Relaxed structures from a DFT study of these cases:
- an inhibitor layer of bis(dimethylamino)dimethylsilane (bound by SiMe2(NMe2)2 → SiC6H17N2* + ½ H2) on bare Co(0001)
- a full inhibitor layer of bis(dimethylamino)dimethylsilane (bound by SiMe2(NMe2)2 → SiC6H17N2* + ½ H2) on bare Co(0001)

They can include metastable forms and reference structures, such as a clean host or a free molecule. Learned potentials proposed many of the starting structures, and made any amorphous part.

A slab (Co112, net moment 200 μB), relaxed in r2SCAN+rVV10 with the first 56 atoms held:
112
Lattice="13.0347 0 0 -6.5174 11.2884 0 0 0 25" pbc="T T F"
Co 3.724 0.537 6
Co 10.242 0.537 6
Co -0.466 1.344 6
Co 6.052 1.344 6
Co 1.862 2.15 6
Co 8.38 2.15 6
Co 4.19 2.957 6
Co 10.707 2.957 6
Co 0 3.763 6
Co 6.517 3.763 6
Co 2.328 4.569 6
Co 8.845 4.569 6
Co -1.862 5.375 6
Co 4.655 5.375 6
Co 0.465 6.182 6
Co 6.983 6.182 6
Co -3.724 6.988 6
Co 2.793 6.988 6
Co -1.397 7.794 6
Co 5.121 7.794 6
Co 0.931 8.601 6
Co 7.448 8.601 6
Co -3.259 9.407 6
Co 3.259 9.407 6
Co -0.931 10.213 6
Co 5.586 10.213 6
Co -5.121 11.02 6
Co 1.397 11.02 6
Co 5.121 0.269 8.001
Co 11.638 0.269 8.001
Co 0.931 1.075 8.001
Co 7.448 1.075 8.001
Co 3.259 1.881 8.001
Co 9.776 1.881 8.001
Co -0.931 2.688 8.001
Co 5.586 2.688 8.001
Co 1.397 3.494 8.001
Co 7.914 3.494 8.001
Co 3.724 4.3 8.001
Co 10.242 4.3 8.001
Co -0.465 5.107 8.001
Co 6.052 5.107 8.001
Co 1.862 5.913 8.001
Co 8.38 5.913 8.001
Co -2.328 6.719 8.001
Co 4.19 6.719 8.001
Co 0 7.526 8.001
Co 6.517 7.526 8.001
Co -4.19 8.332 8.001
Co 2.328 8.332 8.001
Co -1.862 9.138 8.001
Co 4.655 9.138 8.001
Co 0.466 9.945 8.001
Co 6.983 9.945 8.001
Co -3.724 10.751 8.001
Co 2.793 10.751 8.001
Co 3.728 0.538 10.063
Co 10.246 0.538 10.063
Co -0.462 1.345 10.063
Co 6.056 1.345 10.063
Co 1.866 2.151 10.063
Co 8.383 2.151 10.063
Co 4.194 2.957 10.063
Co 10.711 2.957 10.063
Co 0.004 3.764 10.063
Co 6.521 3.764 10.063
Co 2.332 4.57 10.063
Co 8.849 4.57 10.063
Co -1.858 5.376 10.063
Co 4.659 5.376 10.063
Co 0.47 6.183 10.063
Co 6.987 6.183 10.063
Co -3.72 6.989 10.063
Co 2.797 6.989 10.063
Co -1.393 7.795 10.063
Co 5.125 7.795 10.063
Co 0.935 8.602 10.063
Co 7.452 8.602 10.063
Co -3.255 9.408 10.063
Co 3.263 9.408 10.063
Co -0.927 10.214 10.063
Co 5.59 10.214 10.063
Co -5.117 11.021 10.063
Co 1.401 11.021 10.063
Co 5.126 0.269 11.988
Co 11.643 0.269 11.988
Co 0.936 1.075 11.988
Co 7.454 1.075 11.988
Co 3.264 1.881 11.988
Co 9.781 1.881 11.988
Co -0.926 2.688 11.988
Co 5.591 2.688 11.988
Co 1.402 3.494 11.988
Co 7.919 3.494 11.988
Co 3.729 4.3 11.988
Co 10.247 4.3 11.988
Co -0.46 5.106 11.988
Co 6.057 5.106 11.988
Co 1.867 5.913 11.988
Co 8.385 5.913 11.988
Co -2.322 6.719 11.988
Co 4.195 6.719 11.988
Co 0.005 7.525 11.988
Co 6.523 7.525 11.988
Co -4.185 8.332 11.988
Co 2.333 8.332 11.988
Co -1.857 9.138 11.988
Co 4.66 9.138 11.988
Co 0.471 9.944 11.988
Co 6.988 9.944 11.988
Co -3.719 10.751 11.988
Co 2.798 10.751 11.988

A slab (Co112, net moment 199.9 μB), relaxed in r2SCAN+rVV10 with the first 56 atoms held:
112
Lattice="13.0347 0 0 -6.5174 11.2884 0 0 0 25" pbc="T T F"
Co 3.724 0.537 6
Co 10.242 0.537 6
Co -0.466 1.344 6
Co 6.052 1.344 6
Co 1.862 2.15 6
Co 8.38 2.15 6
Co 4.19 2.957 6
Co 10.707 2.957 6
Co 0 3.763 6
Co 6.517 3.763 6
Co 2.328 4.569 6
Co 8.845 4.569 6
Co -1.862 5.375 6
Co 4.655 5.375 6
Co 0.465 6.182 6
Co 6.983 6.182 6
Co -3.724 6.988 6
Co 2.793 6.988 6
Co -1.397 7.794 6
Co 5.121 7.794 6
Co 0.931 8.601 6
Co 7.448 8.601 6
Co -3.259 9.407 6
Co 3.259 9.407 6
Co -0.931 10.213 6
Co 5.586 10.213 6
Co -5.121 11.02 6
Co 1.397 11.02 6
Co 5.121 0.269 8.001
Co 11.638 0.269 8.001
Co 0.931 1.075 8.001
Co 7.448 1.075 8.001
Co 3.259 1.881 8.001
Co 9.776 1.881 8.001
Co -0.931 2.688 8.001
Co 5.586 2.688 8.001
Co 1.397 3.494 8.001
Co 7.914 3.494 8.001
Co 3.724 4.3 8.001
Co 10.242 4.3 8.001
Co -0.465 5.107 8.001
Co 6.052 5.107 8.001
Co 1.862 5.913 8.001
Co 8.38 5.913 8.001
Co -2.328 6.719 8.001
Co 4.19 6.719 8.001
Co 0 7.526 8.001
Co 6.517 7.526 8.001
Co -4.19 8.332 8.001
Co 2.328 8.332 8.001
Co -1.862 9.138 8.001
Co 4.655 9.138 8.001
Co 0.466 9.945 8.001
Co 6.983 9.945 8.001
Co -3.724 10.751 8.001
Co 2.793 10.751 8.001
Co 3.731 0.545 10.063
Co 10.249 0.545 10.065
Co -0.458 1.351 10.063
Co 6.059 1.351 10.064
Co 1.869 2.158 10.063
Co 8.387 2.157 10.064
Co 4.197 2.964 10.063
Co 10.714 2.964 10.063
Co 0.007 3.77 10.063
Co 6.524 3.77 10.063
Co 2.335 4.576 10.063
Co 8.852 4.577 10.063
Co -1.855 5.382 10.063
Co 4.662 5.383 10.063
Co 0.472 6.189 10.064
Co 6.99 6.189 10.064
Co -3.717 6.995 10.063
Co 2.8 6.995 10.063
Co -1.389 7.802 10.063
Co 5.128 7.802 10.064
Co 0.938 8.608 10.064
Co 7.455 8.608 10.063
Co -3.252 9.414 10.064
Co 3.266 9.414 10.063
Co -0.924 10.221 10.063
Co 5.593 10.221 10.064
Co -5.113 11.027 10.063
Co 1.404 11.027 10.063
Co 5.125 0.273 11.988
Co 11.643 0.273 11.988
Co 0.935 1.079 11.988
Co 7.453 1.079 11.988
Co 3.263 1.886 11.988
Co 9.78 1.886 11.988
Co -0.927 2.692 11.988
Co 5.591 2.692 11.989
Co 1.401 3.498 11.988
Co 7.918 3.498 11.988
Co 3.728 4.305 11.988
Co 10.246 4.304 11.988
Co -0.461 5.111 11.988
Co 6.057 5.111 11.988
Co 1.867 5.917 11.988
Co 8.384 5.916 11.989
Co -2.323 6.724 11.988
Co 4.194 6.723 11.988
Co 0.005 7.53 11.988
Co 6.521 7.53 11.989
Co -4.185 8.336 11.988
Co 2.332 8.336 11.989
Co -1.858 9.142 11.988
Co 4.66 9.143 11.988
Co 0.47 9.949 11.988
Co 6.988 9.949 11.988
Co -3.721 10.755 11.989
Co 2.797 10.755 11.988
